Relaxed structures: Ti3Fe8Al

One point defect at a time was put into Ti3Fe8Al: Ti vacancy (next to 12 Fe and 4 Ti); Ti vacancy (next to 1 Al, 12 Fe and 3 Ti); Fe vacancy (site 2 of 4). The perfect cell has 36 atoms. Its lattice was held, and the atoms relaxed.

Ti3Fe8Al (R3m), spin-polarized, relaxed in PBEsol (doubtful):
{"group": "R3m", "cell": {"a": 4.683, "c": 22.945}, "sites": [["Al", "3a", 0, 0, 0.6269], ["Fe", "3a", 0, 0, 0.3138], ["Fe", "3a", 0, 0, 0.814], ["Fe", "9b", 0.1667, 0.3335, 0.8974], ["Fe", "9b", 0.1673, 0.3346, 0.3972], ["Ti", "3a", 0, 0, 0.1259], ["Ti", "3a", 0, 0, 0.5034], ["Ti", "3a", 0, 0, 0.9999]]}

A neutral Ti vacancy (next to 12 Fe and 4 Ti) in Ti3Fe8Al (R3m), 36-atom cell, spin-polarized, relaxed in PBEsol (doubtful):
35
Lattice="-7.0252 -4.056 0 7.0252 -4.056 0 2.3417 1.352 7.6485" pbc="T T T"
Ti -2.337 -4.06 0.002
Ti 2.341 -4.05 0.002
Fe -4.68 -2.702 0.438
Fe 0 -2.708 0.445
Fe 4.68 -2.702 0.445
Al 0.005 -5.425 0.927
Al -2.336 -1.349 0.926
Al 2.329 -1.339 0.927
Fe 2.34 -5.404 2.341
Fe -5.862 -3.384 2.324
Fe -3.51 -3.384 2.341
Fe 5.847 -3.398 2.34
Fe -0.019 -1.35 2.34
Fe -2.32 -5.411 2.356
Fe -1.16 -3.393 2.357
Fe 1.179 -3.36 2.356
Fe 3.507 -3.364 2.357
Ti 0.126 -5.483 3.8
Ti -2.466 -1.424 3.8
Ti 2.34 -1.205 3.8
Fe -2.321 -4.068 4.274
Fe 2.342 -4.032 4.274
Fe -0.024 -0.014 4.267
Ti 0 -2.704 4.735
Ti 4.683 -2.704 4.735
Fe -1.168 -4.733 6.191
Fe 1.178 -4.72 6.181
Fe 3.507 -4.717 6.182
Fe -2.331 -2.716 6.182
Fe 2.342 -2.701 6.191
Fe 7.015 -2.717 6.178
Fe -1.172 -0.677 6.191
Fe 1.155 -0.678 6.178
Fe 3.527 -0.676 6.181
Ti -4.688 -2.707 7.522

A neutral Ti vacancy (next to 1 Al, 12 Fe and 3 Ti) in Ti3Fe8Al (R3m), 36-atom cell, spin-polarized, relaxed in PBEsol (doubtful):
35
Lattice="-7.0252 -4.056 0 7.0252 -4.056 0 2.3417 1.352 7.6485" pbc="T T T"
Fe -0.012 -2.697 0.445
Fe 4.683 -2.718 0.445
Fe -4.671 -2.697 0.455
Al -0.004 -5.406 0.912
Al 2.342 -1.357 0.912
Al -2.34 -1.351 1.08
Fe -2.342 -5.415 2.343
Fe -5.848 -3.377 2.344
Fe 1.164 -3.377 2.343
Fe 5.872 -3.366 2.349
Fe 0.022 -1.344 2.349
Fe 2.321 -5.398 2.351
Fe -3.515 -3.403 2.351
Fe -1.168 -3.401 2.35
Fe 3.496 -3.367 2.35
Ti 0 -5.408 3.769
Ti 2.342 -1.352 3.769
Fe -2.342 -4.082 4.264
Fe 2.319 -4.044 4.264
Fe 0.023 0.013 4.262
Ti 4.683 -2.877 4.7
Ti -4.535 -2.618 4.702
Ti -0.15 -2.618 4.7
Fe -1.182 -4.749 6.177
Fe 1.161 -4.712 6.178
Fe 3.5 -4.725 6.206
Fe -2.342 -2.718 6.206
Fe 2.321 -2.705 6.177
Fe 7.046 -2.71 6.178
Fe -1.154 -0.666 6.208
Fe 1.176 -0.655 6.178
Fe 3.525 -0.694 6.178
Ti -0.003 -2.684 7.633
Ti 4.699 -2.717 7.633
Ti 2.33 1.345 7.633

A neutral Fe vacancy (site 2 of 4) in Ti3Fe8Al (R3m), 36-atom cell, spin-polarized, relaxed in PBEsol (doubtful):
35
Lattice="-7.0252 -4.056 0 7.0252 -4.056 0 2.3417 1.352 7.6485" pbc="T T T"
Ti -2.335 -4.052 0.006
Ti 2.34 -4.061 0
Ti 7.021 -4.055 0
Fe -4.654 -2.749 0.444
Fe -0.008 -2.709 0.445
Fe 4.659 -2.656 0.444
Al 0.004 -5.412 0.917
Al 4.682 -5.403 0.917
Al 2.338 -1.354 0.904
Fe 2.352 -5.423 2.337
Fe 5.846 -3.363 2.337
Fe -2.341 -5.369 2.431
Fe -5.843 -3.388 2.352
Fe -3.479 -3.399 2.431
Fe -1.194 -3.394 2.407
Fe 1.162 -3.384 2.354
Fe 3.511 -3.366 2.352
Fe -0.008 -1.358 2.354
Ti 0.013 -5.416 3.742
Ti 4.684 -5.393 3.742
Ti 2.329 -1.359 3.746
Fe 2.347 -4.065 4.268
Fe 7.02 -4.048 4.268
Ti 2.335 -6.756 4.765
Ti 0.008 -2.699 4.765
Ti 4.683 -2.712 4.765
Fe -1.206 -4.71 6.1
Fe -2.34 -2.746 6.1
Fe 3.541 -0.66 6.12
Fe 1.164 -4.721 6.183
Fe 3.514 -4.748 6.194
Fe 2.352 -2.705 6.182
Fe 7.012 -2.695 6.194
Fe -1.164 -0.688 6.183
Fe 1.175 -0.667 6.182
